Relaxed surfaces of CrMoO4 (C2/m)

Miller indices refer to the conventional cell with roughly a = 12.2 Å, b = 3.8 Å, c = 6.5 Å, beta = 107.5°. A slab's termination, or an adsorbate's site, needn't be the most stable one. Unless it was free, the lattice is the bulk crystal's, which may come from another functional.

A (010) slab (16 Cr, 16 Mo and 64 O atoms), relaxed in r2SCAN+U:
96
Lattice="12.1516 0 0 -3.7847 12.3411 0 0 0 20.4702" pbc="T T F"
O 10.336 0.105 5.594
O -0.081 6.069 5.599
O 8.448 6.275 5.6
O -1.969 12.239 5.592
O 0.003 2.356 5.675
O 10.256 3.816 5.667
O -1.89 8.53 5.663
O 8.363 9.99 5.68
Cr 1.924 1.916 5.781
Cr 8.336 4.259 5.781
Cr 0.03 8.086 5.781
Cr 6.442 10.429 5.783
Mo 10.26 1.797 6.064
O 8.347 2.228 6.052
O 1.911 3.947 6.054
Mo -0.003 4.376 6.066
Mo 8.369 7.969 6.064
O 6.456 8.397 6.05
O 0.02 10.116 6.055
Mo -1.893 10.548 6.064
O 3.935 1.835 6.158
O 6.326 4.339 6.159
O 2.04 8.004 6.159
O 4.431 10.509 6.158
Mo 4.281 1.67 7.862
Mo 5.976 4.503 7.863
Mo 2.388 7.84 7.863
Mo 4.083 10.674 7.862
O 7.817 0.068 8.031
O 9.975 1.847 7.952
Cr 8.01 2.023 7.966
O 6.027 2.222 8.028
O 4.231 3.949 8.029
Cr 2.247 4.151 7.968
O 0.283 4.326 7.954
O 2.439 6.105 8.033
O 5.924 6.239 8.031
O 8.081 8.017 7.952
Cr 6.117 8.193 7.964
O 4.133 8.393 8.027
O 2.338 10.121 8.029
Cr 0.354 10.321 7.968
O -1.61 10.497 7.952
O 0.546 12.276 8.032
O 2.33 2.157 8.068
O 7.93 4.016 8.067
O 0.436 8.328 8.069
O 6.037 10.186 8.066
O 1.742 0.067 9.925
O -0.049 2.222 9.926
O 8.405 2.158 9.886
O 1.853 4.015 9.889
O 10.307 3.95 9.929
O 8.515 6.104 9.922
O -0.151 6.238 9.925
O 6.511 8.328 9.886
O -1.942 8.392 9.926
O 8.413 10.12 9.927
O -0.041 10.186 9.889
O 6.623 12.275 9.921
O 3.899 1.844 10.008
Cr 1.934 2.022 9.988
Cr 8.322 4.151 9.988
O 6.359 4.325 9.997
O 2.005 8.015 10.006
Cr 0.041 8.192 9.989
Cr 6.429 10.321 9.987
O 4.466 10.496 9.999
Mo 10.357 1.67 10.091
Mo -0.099 4.503 10.094
Mo 8.464 7.84 10.091
Mo -1.992 10.673 10.094
O 10.007 1.833 11.795
O 0.249 4.338 11.798
O 8.114 8.003 11.795
O -1.647 10.507 11.798
Mo 4.175 1.788 11.896
O 2.263 2.227 11.902
O 7.977 3.945 11.904
Mo 6.063 4.369 11.885
Mo 2.285 7.962 11.895
O 0.372 8.395 11.903
O 6.088 10.114 11.902
Mo 4.175 10.541 11.887
Cr 7.995 1.908 12.159
O 6.075 2.34 12.241
Cr 2.256 4.252 12.188
Cr 6.101 8.079 12.16
Cr 0.362 10.422 12.186
O 4.178 3.8 12.326
O 5.983 6.067 12.335
O 4.183 8.517 12.262
O 2.284 9.976 12.307
O 4.096 12.236 12.346
O 4.249 0.103 12.384
O 2.364 6.273 12.374

A (010) slab with OH added as an adsorbate (16 Cr, 1 H, 16 Mo and 65 O atoms, net moment 1 μB), relaxed in r2SCAN+U with the first 24 atoms held:
98
Lattice="12.1516 0 0 -3.7847 12.3411 0 0 0 20.4702" pbc="T T F"
O 10.336 0.105 5.594
O -0.081 6.069 5.599
O 8.448 6.275 5.6
O -1.969 12.239 5.592
O 0.003 2.356 5.675
O 10.256 3.816 5.667
O -1.89 8.53 5.663
O 8.363 9.99 5.68
Cr 1.924 1.916 5.781
Cr 8.336 4.259 5.781
Cr 0.03 8.086 5.781
Cr 6.442 10.429 5.783
Mo 10.26 1.797 6.064
O 8.347 2.228 6.052
O 1.911 3.947 6.054
Mo -0.003 4.376 6.066
Mo 8.369 7.969 6.064
O 6.456 8.397 6.05
O 0.02 10.116 6.055
Mo -1.893 10.548 6.064
O 3.935 1.835 6.158
O 6.326 4.339 6.159
O 2.04 8.004 6.159
O 4.431 10.509 6.158
Mo 4.285 1.665 7.861
Mo 5.967 4.521 7.864
Mo 2.39 7.837 7.862
Mo 4.075 10.68 7.86
O 7.805 0.076 8.023
O 9.964 1.854 7.962
Cr 7.998 2.03 7.966
O 6.025 2.225 8.025
O 4.227 3.954 8.03
O 7.945 4.017 8.041
Cr 2.246 4.147 7.967
O 0.281 4.327 7.956
O 2.442 6.102 8.03
O 5.907 6.26 7.994
O 8.081 8.028 7.953
Cr 6.111 8.206 7.953
O 4.133 8.394 8.012
O 2.334 10.121 8.027
O 6.053 10.198 8.046
Cr 0.354 10.318 7.968
O -1.61 10.497 7.954
O 0.554 12.27 8.018
O 2.323 2.156 8.057
O 0.439 8.325 8.071
O 1.741 0.068 9.926
O -0.048 2.216 9.934
O 8.382 2.167 9.921
O 1.859 4.013 9.884
O 10.316 3.95 9.929
O 6.381 4.388 9.93
O 8.549 6.119 9.893
O -0.147 6.239 9.94
O 6.512 8.339 9.876
O -1.929 8.405 9.926
O 8.421 10.127 9.938
O -0.029 10.191 9.888
O 4.475 10.459 9.927
O 6.616 12.283 9.926
O 3.882 1.818 9.973
Cr 1.93 2.019 9.978
Cr 8.326 4.178 9.956
O 2.008 8 10.007
Cr 0.048 8.197 9.992
Cr 6.429 10.327 9.974
Mo 10.361 1.677 10.086
Mo -0.086 4.504 10.103
Mo 8.479 7.853 10.07
Mo -1.979 10.675 10.103
O 6.067 2.28 11.748
O 9.988 1.856 11.786
O 0.275 4.328 11.802
Mo 6.023 4.36 11.832
O 8.101 8.004 11.77
O -1.623 10.514 11.804
Mo 4.109 10.551 11.804
Mo 4.19 1.739 11.858
O 2.281 2.224 11.887
O 7.949 3.965 11.862
Mo 2.285 7.914 11.896
O 0.379 8.403 11.903
O 6.018 10.133 11.892
Cr 7.959 1.965 12.037
Cr 6.07 8.061 12.032
O 4.167 8.457 12.005
O 4.021 12.287 12.017
Cr 2.286 4.211 12.244
O 5.943 6.095 12.199
Cr 0.383 10.402 12.24
O 4.262 0.096 12.443
O 2.356 6.249 12.434
O 2.322 9.922 12.442
O 4.238 3.708 12.472
O 7.822 2.039 13.869
H 8.527 2.575 14.251

A (010) slab with OH added as an adsorbate (16 Cr, 1 H, 16 Mo and 65 O atoms, net moment 1 μB), relaxed in r2SCAN+U with the first 24 atoms held:
98
Lattice="12.1516 0 0 -3.7847 12.3411 0 0 0 20.4702" pbc="T T F"
O 10.336 0.105 5.594
O -0.081 6.069 5.599
O 8.448 6.275 5.6
O -1.969 12.239 5.592
O 0.003 2.356 5.675
O 10.256 3.816 5.667
O -1.89 8.53 5.663
O 8.363 9.99 5.68
Cr 1.924 1.916 5.781
Cr 8.336 4.259 5.781
Cr 0.03 8.086 5.781
Cr 6.442 10.429 5.783
Mo 10.26 1.797 6.064
O 8.347 2.228 6.052
O 1.911 3.947 6.054
Mo -0.003 4.376 6.066
Mo 8.369 7.969 6.064
O 6.456 8.397 6.05
O 0.02 10.116 6.055
Mo -1.893 10.548 6.064
O 3.935 1.835 6.158
O 6.326 4.339 6.159
O 2.04 8.004 6.159
O 4.431 10.509 6.158
Mo 4.295 1.663 7.859
Mo 5.96 4.529 7.876
Mo 2.389 7.831 7.858
Cr 6.076 8.204 7.935
Mo 4.066 10.692 7.856
O 7.802 0.084 8.01
O 9.972 1.856 7.956
Cr 8.003 2.041 7.958
O 2.314 2.154 8.047
O 6.032 2.214 8.003
O 4.226 3.944 8.028
O 7.973 4.021 8.007
Cr 2.248 4.139 7.961
O 0.283 4.33 7.953
O 2.451 6.1 8.02
O 5.869 6.276 7.957
O 8.057 8.036 7.976
O 4.127 8.408 8.006
O 2.33 10.126 8.029
O 6.056 10.198 8.038
Cr 0.356 10.32 7.964
O -1.61 10.49 7.959
O 0.555 12.264 8.009
O 0.441 8.321 8.071
O 1.734 0.069 9.927
O 3.877 1.811 9.945
O -0.036 2.23 9.942
O 8.401 2.171 9.909
O 1.87 4.017 9.881
O 10.331 3.951 9.939
Cr 8.33 4.176 9.931
O 6.404 4.397 9.854
O 8.572 6.117 9.858
O -0.128 6.239 9.948
O 6.455 8.346 9.894
O -1.905 8.374 9.932
O 8.433 10.106 9.92
O -0.022 10.188 9.883
O 4.488 10.497 9.912
O 6.643 12.292 9.915
Cr 1.939 2.023 9.977
Mo 8.515 7.847 10.014
O 2.017 7.989 9.996
Cr 0.066 8.192 9.99
Cr 6.44 10.359 9.951
Mo 10.37 1.69 10.092
Mo -0.068 4.5 10.116
Mo -1.968 10.683 10.096
O 6.081 2.245 11.585
O 8.06 7.995 11.71
Mo 4.236 1.74 11.827
O 9.987 1.854 11.786
O 7.958 3.97 11.839
O 0.299 4.327 11.813
Mo 6.035 4.408 11.84
Cr 6.049 8.047 11.766
O -1.597 10.512 11.795
Mo 4.108 10.561 11.787
O 2.305 2.223 11.877
Mo 2.298 7.894 11.882
O 0.404 8.406 11.903
O 4.184 8.434 11.854
O 6.022 10.104 11.873
Cr 7.925 1.984 12.001
O 4.028 12.29 12.003
O 5.923 6.23 12.178
Cr 0.413 10.407 12.238
Cr 2.32 4.188 12.251
O 4.306 0.095 12.432
O 2.38 6.245 12.444
O 4.268 3.684 12.478
O 2.37 9.895 12.468
O 7.74 2.049 13.833
H 8.366 2.669 14.22

A (010) slab with O added as an adsorbate (16 Cr, 16 Mo and 65 O atoms, net moment 2 μB), relaxed in r2SCAN+U with the first 24 atoms held:
97
Lattice="12.1516 0 0 -3.7847 12.3411 0 0 0 20.4702" pbc="T T F"
O 10.336 0.105 5.594
O -0.081 6.069 5.599
O 8.448 6.275 5.6
O -1.969 12.239 5.592
O 0.003 2.356 5.675
O 10.256 3.816 5.667
O -1.89 8.53 5.663
O 8.363 9.99 5.68
Cr 1.924 1.916 5.781
Cr 8.336 4.259 5.781
Cr 0.03 8.086 5.781
Cr 6.442 10.429 5.783
Mo 10.26 1.797 6.064
O 8.347 2.228 6.052
O 1.911 3.947 6.054
Mo -0.003 4.376 6.066
Mo 8.369 7.969 6.064
O 6.456 8.397 6.05
O 0.02 10.116 6.055
Mo -1.893 10.548 6.064
O 3.935 1.835 6.158
O 6.326 4.339 6.159
O 2.04 8.004 6.159
O 4.431 10.509 6.158
Mo 4.286 1.664 7.862
Mo 5.974 4.507 7.861
Mo 2.398 7.826 7.86
Mo 4.078 10.677 7.859
O 7.808 0.072 8.021
O 9.972 1.846 7.953
Cr 8.008 2.026 7.966
O 2.318 2.147 8.049
O 6.029 2.226 8.028
O 4.231 3.952 8.016
Cr 2.251 4.141 7.96
O 0.283 4.318 7.954
O 2.453 6.088 8.004
O 5.926 6.243 8.027
O 8.085 8.022 7.956
Cr 6.122 8.198 7.966
O 4.139 8.389 8.028
O 2.339 10.115 8.023
Cr 0.359 10.311 7.973
O -1.606 10.491 7.961
O 0.556 12.269 8.027
O 7.927 4.019 8.071
O 0.424 8.321 8.053
O 6.041 10.191 8.063
O -0.058 2.218 9.922
O 8.396 2.16 9.889
O 10.294 3.947 9.925
O 1.853 4.006 9.878
O 8.502 6.113 9.936
O -0.162 6.23 9.906
O 1.997 7.964 9.946
O 6.502 8.338 9.886
O -0.019 10.164 9.913
O 6.619 12.279 9.93
O 1.762 0.053 9.952
O 3.892 1.876 9.953
Cr 1.928 2.015 9.971
Cr 8.311 4.158 9.993
O 6.35 4.342 10.004
Cr 0.047 8.178 9.968
O -1.942 8.383 9.952
O 8.429 10.12 9.964
Cr 6.439 10.326 9.984
O 4.472 10.516 9.98
Mo 10.346 1.674 10.097
Mo -0.111 4.495 10.076
Mo 8.453 7.849 10.111
Mo -1.962 10.66 10.114
Mo 4.202 1.785 11.84
O 9.998 1.843 11.801
O 0.249 4.329 11.778
Mo 2.364 7.951 11.828
O 8.075 8.01 11.809
O 2.24 10.069 11.803
O -1.568 10.47 11.815
O 2.286 2.223 11.881
O 7.973 3.97 11.908
Mo 6.055 4.402 11.89
O 0.43 8.371 11.892
O 6.059 10.115 11.896
Mo 4.156 10.606 11.858
Cr 2.269 4.253 12.1
O 4.283 0.09 12.205
Cr 7.994 1.951 12.198
O 4.178 3.833 12.239
O 2.415 6.228 12.211
Cr 6.066 8.121 12.225
O 6.072 2.378 12.283
Cr 0.403 10.285 12.273
O 5.962 6.095 12.36
O 4.084 12.25 12.429
O 4.097 8.629 12.482
O 0.369 10.312 13.861

A (010) slab with O added as an adsorbate (16 Cr, 16 Mo and 65 O atoms), relaxed in r2SCAN+U with the first 24 atoms held:
97
Lattice="12.1516 0 0 -3.7847 12.3411 0 0 0 20.4702" pbc="T T F"
O 10.336 0.105 5.594
O -0.081 6.069 5.599
O 8.448 6.275 5.6
O -1.969 12.239 5.592
O 0.003 2.356 5.675
O 10.256 3.816 5.667
O -1.89 8.53 5.663
O 8.363 9.99 5.68
Cr 1.924 1.916 5.781
Cr 8.336 4.259 5.781
Cr 0.03 8.086 5.781
Cr 6.442 10.429 5.783
Mo 10.26 1.797 6.064
O 8.347 2.228 6.052
O 1.911 3.947 6.054
Mo -0.003 4.376 6.066
Mo 8.369 7.969 6.064
O 6.456 8.397 6.05
O 0.02 10.116 6.055
Mo -1.893 10.548 6.064
O 3.935 1.835 6.158
O 6.326 4.339 6.159
O 2.04 8.004 6.159
O 4.431 10.509 6.158
Mo 4.267 1.667 7.867
O 0.275 4.33 7.94
Mo 5.97 4.502 7.864
Mo 2.386 7.837 7.864
Mo 4.079 10.668 7.863
O 7.815 0.065 8.037
O 9.964 1.833 7.95
Cr 7.981 2.023 7.977
O 6.018 2.224 8.033
O 4.227 3.956 8.026
Cr 2.233 4.154 7.974
O 2.443 6.104 8.028
O 5.923 6.239 8.032
O 8.079 8.013 7.952
Cr 6.116 8.193 7.966
O 4.132 8.402 8.03
O 2.334 10.125 8.029
Cr 0.348 10.315 7.972
O -1.615 10.493 7.952
O 0.536 12.272 8.033
O 2.33 2.161 8.07
O 7.927 4.003 8.082
O 0.436 8.32 8.068
O 6.041 10.194 8.071
O 1.724 0.064 9.926
Mo 10.342 1.649 9.931
O 8.394 2.143 9.937
O -0.003 2.315 9.912
O 1.862 4.034 9.905
O 8.502 6.093 9.927
O -0.15 6.198 9.93
O 6.503 8.328 9.885
O -1.949 8.373 9.929
O 8.408 10.108 9.926
O -0.053 10.168 9.89
O 3.899 1.835 10.009
Cr 1.916 2.033 9.995
O 10.287 3.912 9.988
Cr 8.309 4.141 10.011
O 6.346 4.321 10.003
O 2.001 7.998 10.006
Cr 0.032 8.159 9.986
Cr 6.427 10.317 10.001
O 4.463 10.496 10
O 6.631 12.259 10.023
Mo 8.459 7.829 10.093
Mo -1.999 10.671 10.096
Mo -0.098 4.454 10.153
O 8.105 7.996 11.795
O -1.656 10.501 11.799
Mo 4.16 1.773 11.897
O 2.258 2.23 11.91
O 7.95 3.945 11.927
O 0.239 4.355 11.86
Mo 6.031 4.37 11.887
Mo 2.277 7.954 11.897
O 0.365 8.379 11.902
O 6.076 10.106 11.902
Mo 4.161 10.541 11.887
O 9.97 1.871 11.961
Cr 7.968 1.925 12.185
O 6.054 2.33 12.224
Cr 2.253 4.252 12.216
Cr 6.092 8.076 12.16
Cr 0.35 10.409 12.182
O 4.169 3.795 12.344
O 5.963 6.072 12.326
O 4.174 8.52 12.258
O 2.276 9.975 12.301
O 4.093 12.241 12.341
O 4.238 0.085 12.376
O 2.369 6.274 12.395
O 10.84 1.383 12.814

A (010) slab with O added as an adsorbate (16 Cr, 16 Mo and 65 O atoms, net moment 2 μB), relaxed in r2SCAN+U with the first 24 atoms held:
97
Lattice="12.1516 0 0 -3.7847 12.3411 0 0 0 20.4702" pbc="T T F"
O 10.336 0.105 5.594
O -0.081 6.069 5.599
O 8.448 6.275 5.6
O -1.969 12.239 5.592
O 0.003 2.356 5.675
O 10.256 3.816 5.667
O -1.89 8.53 5.663
O 8.363 9.99 5.68
Cr 1.924 1.916 5.781
Cr 8.336 4.259 5.781
Cr 0.03 8.086 5.781
Cr 6.442 10.429 5.783
Mo 10.26 1.797 6.064
O 8.347 2.228 6.052
O 1.911 3.947 6.054
Mo -0.003 4.376 6.066
Mo 8.369 7.969 6.064
O 6.456 8.397 6.05
O 0.02 10.116 6.055
Mo -1.893 10.548 6.064
O 3.935 1.835 6.158
O 6.326 4.339 6.159
O 2.04 8.004 6.159
O 4.431 10.509 6.158
Mo 4.3 1.649 7.855
Cr 2.292 4.14 7.938
Mo 5.978 4.512 7.857
Mo 2.405 7.818 7.875
Mo 4.07 10.679 7.858
O 7.815 0.078 8.015
O 9.976 1.855 7.958
Cr 8.01 2.023 7.964
O 2.315 2.145 8.04
O 6.036 2.217 8.029
O 4.24 3.936 8.009
O 0.311 4.309 7.978
O 2.493 6.071 7.969
O 5.916 6.243 8.021
O 8.083 8.016 7.952
Cr 6.12 8.205 7.962
O 0.394 8.316 8.014
O 4.141 8.4 8.027
O 2.333 10.131 8
Cr 0.354 10.3 7.962
O -1.611 10.487 7.951
O 0.562 12.257 8.008
O 7.925 4.023 8.071
O 6.05 10.191 8.053
O 1.741 0.044 9.94
O 3.885 1.833 9.921
O -0.065 2.237 9.911
O 8.393 2.16 9.883
O 1.917 3.995 9.898
O 10.275 3.978 9.93
O 8.487 6.112 9.945
O -0.184 6.227 9.871
O 1.971 7.976 9.861
Cr 0.043 8.178 9.937
O 6.493 8.33 9.884
O -0.037 10.161 9.903
O 6.632 12.274 9.927
Cr 1.93 1.976 9.952
Cr 8.301 4.159 9.988
O 6.347 4.354 9.999
Mo -0.145 4.497 10.017
O -1.956 8.379 9.953
O 8.415 10.099 9.96
Cr 6.433 10.319 9.981
O 4.479 10.522 9.955
Mo 10.338 1.66 10.091
Mo 8.437 7.852 10.122
Mo -1.974 10.646 10.12
O 0.307 4.334 11.712
O 2.232 10.121 11.654
Mo 4.257 1.778 11.797
O 9.973 1.836 11.79
Cr 2.316 4.269 11.769
Mo 2.348 7.91 11.832
O 8.062 8.013 11.818
O -1.588 10.47 11.813
Mo 4.126 10.601 11.83
O 2.334 2.24 11.868
O 4.178 3.903 11.902
O 7.968 3.947 11.902
Mo 6.071 4.446 11.884
O 0.418 8.37 11.861
O 6.05 10.126 11.886
O 4.299 0.073 12.105
Cr 7.965 1.943 12.228
O 2.448 6.1 12.167
Cr 0.451 10.277 12.214
Cr 6.047 8.153 12.251
O 6.015 2.442 12.445
O 5.982 6.099 12.439
O 4.065 12.249 12.42
O 4.089 8.661 12.483
O 0.421 10.338 13.8

A (010) slab with O2H added as an adsorbate (16 Cr, 1 H, 16 Mo and 66 O atoms, net moment 1 μB), relaxed in r2SCAN+U with the first 24 atoms held:
99
Lattice="12.1516 0 0 -3.7847 12.3411 0 0 0 20.4702" pbc="T T F"
O 10.336 0.105 5.594
O -0.081 6.069 5.599
O 8.448 6.275 5.6
O -1.969 12.239 5.592
O 0.003 2.356 5.675
O 10.256 3.816 5.667
O -1.89 8.53 5.663
O 8.363 9.99 5.68
Cr 1.924 1.916 5.781
Cr 8.336 4.259 5.781
Cr 0.03 8.086 5.781
Cr 6.442 10.429 5.783
Mo 10.26 1.797 6.064
O 8.347 2.228 6.052
O 1.911 3.947 6.054
Mo -0.003 4.376 6.066
Mo 8.369 7.969 6.064
O 6.456 8.397 6.05
O 0.02 10.116 6.055
Mo -1.893 10.548 6.064
O 3.935 1.835 6.158
O 6.326 4.339 6.159
O 2.04 8.004 6.159
O 4.431 10.509 6.158
Mo 4.295 1.661 7.857
Mo 5.966 4.522 7.873
Mo 2.393 7.838 7.861
Mo 4.081 10.674 7.859
O 7.811 0.069 8.03
O 9.968 1.848 7.963
Cr 8.001 2.023 7.963
O 2.318 2.155 8.041
O 6.033 2.221 8.02
O 4.23 3.951 8.025
O 7.95 4.009 8.024
Cr 2.253 4.146 7.959
O 0.287 4.331 7.955
O 2.449 6.104 8.031
O 5.906 6.263 7.987
O 8.084 8.033 7.955
Cr 6.115 8.203 7.958
O 4.137 8.402 8.021
O 2.339 10.12 8.028
Cr 0.358 10.318 7.964
O -1.606 10.494 7.954
O 0.564 12.264 8.004
O 0.444 8.323 8.076
O 6.05 10.196 8.056
O 1.74 0.067 9.912
O 3.882 1.813 9.931
O -0.033 2.21 9.935
O 8.4 2.158 9.927
O 10.333 3.94 9.909
O 1.868 4.013 9.875
Cr 8.344 4.19 9.915
O 6.387 4.419 9.946
O 8.573 6.122 9.864
O -0.139 6.244 9.942
O 6.516 8.336 9.884
O -1.919 8.41 9.933
O 8.427 10.118 9.942
O -0.022 10.197 9.886
O 6.636 12.278 9.924
Cr 1.936 2.016 9.962
O 2.02 8.013 10.01
Cr 0.061 8.204 9.999
Cr 6.44 10.324 9.98
O 4.479 10.481 9.963
Mo 10.381 1.672 10.088
Mo -0.073 4.509 10.098
Mo 8.488 7.853 10.067
Mo -1.972 10.676 10.099
O 6.119 2.276 11.634
Mo 4.222 1.774 11.809
O 10.007 1.841 11.792
O 8.073 3.958 11.815
O 0.294 4.328 11.795
O 8.113 7.975 11.772
O -1.608 10.531 11.801
Mo 4.151 10.572 11.835
O 2.302 2.224 11.868
Mo 6.165 4.353 11.922
Mo 2.31 7.937 11.895
O 0.404 8.418 11.912
O 6.06 10.123 11.898
Cr 7.965 1.982 11.986
Cr 6.091 8.06 12.07
O 4.19 8.493 12.116
O 4.078 12.305 12.123
Cr 2.325 4.216 12.194
Cr 0.403 10.438 12.213
O 5.996 6.076 12.29
O 4.306 0.133 12.423
O 4.265 3.719 12.353
O 2.392 6.253 12.376
O 2.332 9.969 12.384
O 7.583 2.271 13.841
O 6.713 3.449 13.975
H 7.334 4.067 14.393

A (010) slab with O2H added as an adsorbate (16 Cr, 1 H, 16 Mo and 66 O atoms, net moment 1 μB), relaxed in r2SCAN+U with the first 24 atoms held:
99
Lattice="12.1516 0 0 -3.7847 12.3411 0 0 0 20.4702" pbc="T T F"
O 10.336 0.105 5.594
O -0.081 6.069 5.599
O 8.448 6.275 5.6
O -1.969 12.239 5.592
O 0.003 2.356 5.675
O 10.256 3.816 5.667
O -1.89 8.53 5.663
O 8.363 9.99 5.68
Cr 1.924 1.916 5.781
Cr 8.336 4.259 5.781
Cr 0.03 8.086 5.781
Cr 6.442 10.429 5.783
Mo 10.26 1.797 6.064
O 8.347 2.228 6.052
O 1.911 3.947 6.054
Mo -0.003 4.376 6.066
Mo 8.369 7.969 6.064
O 6.456 8.397 6.05
O 0.02 10.116 6.055
Mo -1.893 10.548 6.064
O 3.935 1.835 6.158
O 6.326 4.339 6.159
O 2.04 8.004 6.159
O 4.431 10.509 6.158
Mo 4.295 1.661 7.857
Mo 5.966 4.522 7.872
Mo 2.393 7.84 7.861
Mo 4.083 10.675 7.86
O 7.814 0.069 8.033
O 9.97 1.847 7.963
Cr 8.001 2.023 7.963
O 2.319 2.156 8.041
O 6.033 2.221 8.02
O 4.231 3.951 8.026
O 7.951 4.01 8.024
Cr 2.253 4.147 7.959
O 0.287 4.332 7.955
O 2.449 6.106 8.033
O 5.906 6.262 7.987
O 8.084 8.033 7.954
Cr 6.116 8.203 7.958
O 4.137 8.402 8.021
O 2.341 10.122 8.028
Cr 0.358 10.318 7.964
O -1.605 10.494 7.954
O 0.564 12.264 8.004
O 0.445 8.324 8.079
O 6.049 10.196 8.057
O 1.74 0.067 9.91
O 3.882 1.813 9.933
O -0.034 2.21 9.936
O 8.4 2.161 9.925
O 10.334 3.944 9.909
O 1.867 4.014 9.875
Cr 8.344 4.191 9.914
O 6.389 4.422 9.945
O 8.572 6.124 9.865
O -0.134 6.247 9.944
O 6.517 8.334 9.882
O -1.918 8.408 9.938
O 8.428 10.115 9.94
O -0.023 10.198 9.887
O 6.636 12.279 9.925
Cr 1.936 2.017 9.963
O 2.024 8.019 10.013
Cr 0.064 8.206 10.003
Cr 6.443 10.322 9.98
O 4.481 10.477 9.97
Mo 10.38 1.673 10.087
Mo -0.072 4.512 10.098
Mo 8.488 7.854 10.069
Mo -1.972 10.677 10.099
O 6.12 2.276 11.633
Mo 4.221 1.777 11.812
O 10.004 1.841 11.79
O 8.072 3.96 11.815
O 0.293 4.33 11.795
O 8.114 7.975 11.774
O -1.611 10.534 11.802
Mo 4.162 10.576 11.842
O 2.3 2.228 11.867
Mo 6.166 4.352 11.92
Mo 2.314 7.946 11.898
O 0.407 8.42 11.916
O 6.071 10.118 11.898
Cr 7.967 1.983 11.988
Cr 6.091 8.063 12.091
O 4.095 12.308 12.14
Cr 2.325 4.219 12.193
O 4.191 8.515 12.19
Cr 0.398 10.447 12.21
O 5.996 6.072 12.306
O 2.326 9.99 12.338
O 4.302 0.142 12.44
O 4.265 3.715 12.363
O 2.401 6.257 12.362
O 7.582 2.275 13.843
O 6.724 3.464 13.961
H 7.368 4.091 14.323

A (010) slab with O2H added as an adsorbate (16 Cr, 1 H, 16 Mo and 66 O atoms, net moment 1 μB), relaxed in r2SCAN+U with the first 24 atoms held:
99
Lattice="12.1516 0 0 -3.7847 12.3411 0 0 0 20.4702" pbc="T T F"
O 10.336 0.105 5.594
O -0.081 6.069 5.599
O 8.448 6.275 5.6
O -1.969 12.239 5.592
O 0.003 2.356 5.675
O 10.256 3.816 5.667
O -1.89 8.53 5.663
O 8.363 9.99 5.68
Cr 1.924 1.916 5.781
Cr 8.336 4.259 5.781
Cr 0.03 8.086 5.781
Cr 6.442 10.429 5.783
Mo 10.26 1.797 6.064
O 8.347 2.228 6.052
O 1.911 3.947 6.054
Mo -0.003 4.376 6.066
Mo 8.369 7.969 6.064
O 6.456 8.397 6.05
O 0.02 10.116 6.055
Mo -1.893 10.548 6.064
O 3.935 1.835 6.158
O 6.326 4.339 6.159
O 2.04 8.004 6.159
O 4.431 10.509 6.158
Mo 4.29 1.664 7.86
Mo 5.975 4.505 7.861
Mo 2.399 7.824 7.862
Mo 4.081 10.676 7.861
O 7.813 0.071 8.022
O 9.976 1.846 7.953
Cr 8.012 2.024 7.966
O 2.312 2.146 8.046
O 6.032 2.225 8.028
O 4.232 3.95 8.01
Cr 2.252 4.139 7.957
O 0.284 4.318 7.955
O 2.456 6.086 8.001
O 5.926 6.24 8.03
O 8.085 8.018 7.955
Cr 6.12 8.194 7.964
O 4.139 8.39 8.029
O 2.342 10.117 8.024
Cr 0.368 10.313 7.969
O -1.597 10.489 7.964
O 0.561 12.269 8.027
O 7.929 4.017 8.07
O 0.424 8.326 8.05
O 6.041 10.187 8.061
O 1.751 0.061 9.923
O 3.89 1.889 9.928
O -0.056 2.214 9.939
O 8.396 2.153 9.887
O 10.298 3.938 9.927
O 1.851 4.003 9.877
O 8.515 6.105 9.936
O -0.172 6.227 9.905
O 1.994 7.964 9.939
O 6.507 8.328 9.885
O -1.947 8.394 9.933
O 8.412 10.127 9.932
O -0.015 10.176 9.928
O 6.621 12.274 9.927
Cr 1.936 2.016 9.972
Cr 8.321 4.146 9.99
O 6.361 4.343 10.009
Cr 0.046 8.171 9.969
Cr 6.434 10.322 9.981
O 4.479 10.519 9.986
Mo 10.345 1.668 10.101
Mo -0.11 4.492 10.078
Mo 8.454 7.839 10.101
Mo -1.995 10.667 10.085
Mo 4.252 1.801 11.804
O 9.989 1.83 11.803
O 0.264 4.334 11.778
Mo 2.354 7.971 11.831
O 8.093 8.012 11.802
O 2.301 10.055 11.825
O -1.628 10.489 11.787
O 2.345 2.213 11.895
O 7.994 3.941 11.902
Mo 6.086 4.421 11.897
O 0.438 8.385 11.88
O 6.09 10.111 11.893
Mo 4.182 10.599 11.871
O 4.368 0.063 12.002
O 4.199 3.884 12.009
Cr 2.293 4.274 12.054
Cr 0.409 10.404 12.052
Cr 7.987 1.943 12.243
O 2.43 6.242 12.207
Cr 6.087 8.123 12.24
O 6.05 2.426 12.447
O 6.01 6.085 12.44
O 4.113 12.247 12.446
O 4.137 8.619 12.468
O 0.532 10.323 13.895
O -0.418 11.265 14.415
H -1.183 10.699 14.584
